Relaxed crystal structures

Rb2GeF6 (Fm-3m), relaxed in r2SCAN:
{"group": "Fm-3m", "cell": {"a": 8.508}, "sites": [["Rb", "8c", 0.25, 0.25, 0.25], ["Ge", "4a", 0, 0, 0], ["F", "24e", 0.2121, 0, 0]]}

Cs2GeF6 (Fm-3m), relaxed in r2SCAN:
{"group": "Fm-3m", "cell": {"a": 8.985}, "sites": [["Cs", "8c", 0.25, 0.25, 0.25], ["Ge", "4a", 0, 0, 0], ["F", "24e", 0.2012, 0, 0]]}

Tl2SiF6 (Fm-3m), relaxed in r2SCAN:
{"group": "Fm-3m", "cell": {"a": 8.443}, "sites": [["Tl", "8c", 0.25, 0.25, 0.25], ["Si", "4a", 0, 0, 0], ["F", "24e", 0.2012, 0, 0]]}

Ba2MgF6 (Fm-3m), relaxed in r2SCAN:
{"group": "Fm-3m", "cell": {"a": 8.101}, "sites": [["Ba", "8c", 0.25, 0.25, 0.25], ["Mg", "4a", 0, 0, 0], ["F", "24e", 0.2388, 0, 0]]}

Ra2MgF6 (Fm-3m), relaxed in r2SCAN:
{"group": "Fm-3m", "cell": {"a": 8.301}, "sites": [["Ra", "8c", 0.25, 0.25, 0.25], ["Mg", "4a", 0, 0, 0], ["F", "24e", 0.2347, 0, 0]]}

Ra2ZnF6 (Fm-3m), relaxed in r2SCAN:
{"group": "Fm-3m", "cell": {"a": 8.323}, "sites": [["Ra", "8c", 0.25, 0.25, 0.25], ["Zn", "4a", 0, 0, 0], ["F", "24e", 0.2403, 0, 0]]}

Ra2BeF6 (Fm-3m), relaxed in r2SCAN:
{"group": "Fm-3m", "cell": {"a": 8.115}, "sites": [["Ra", "8c", 0.25, 0.25, 0.25], ["Be", "4a", 0, 0, 0], ["F", "24e", 0.2181, 0, 0]]}

K2SiF6 (Fm-3m), relaxed in r2SCAN:
{"group": "Fm-3m", "cell": {"a": 8.036}, "sites": [["K", "8c", 0.25, 0.25, 0.25], ["Si", "4a", 0, 0, 0], ["F", "24e", 0.211, 0, 0]]}

Ra2MgF6 (I4/mmm), relaxed in r2SCAN:
{"group": "I4/mmm", "cell": {"a": 4.111, "c": 16.788}, "sites": [["Ra", "4e", 0, 0, 0.3517], ["Mg", "2a", 0, 0, 0], ["F", "4c", 0, 0.5, 0], ["F", "4e", 0, 0, 0.1145], ["F", "4d", 0, 0.5, 0.25]]}

Ra2MgF6 (P-3m1), relaxed in r2SCAN:
{"group": "P-3m1", "cell": {"a": 5.852, "c": 4.641}, "sites": [["Ra", "2d", "1/3", "2/3", 0.7269], ["Mg", "1a", 0, 0, 0], ["F", "6i", 0.1669, -0.1669, 0.2271]]}

Ra2BeF6 (P-3m1), relaxed in r2SCAN:
{"group": "P-3m1", "cell": {"a": 5.595, "c": 4.706}, "sites": [["Ra", "2d", "1/3", "2/3", 0.7273], ["Be", "1a", 0, 0, 0], ["F", "6i", 0.1543, -0.1543, 0.2111]]}
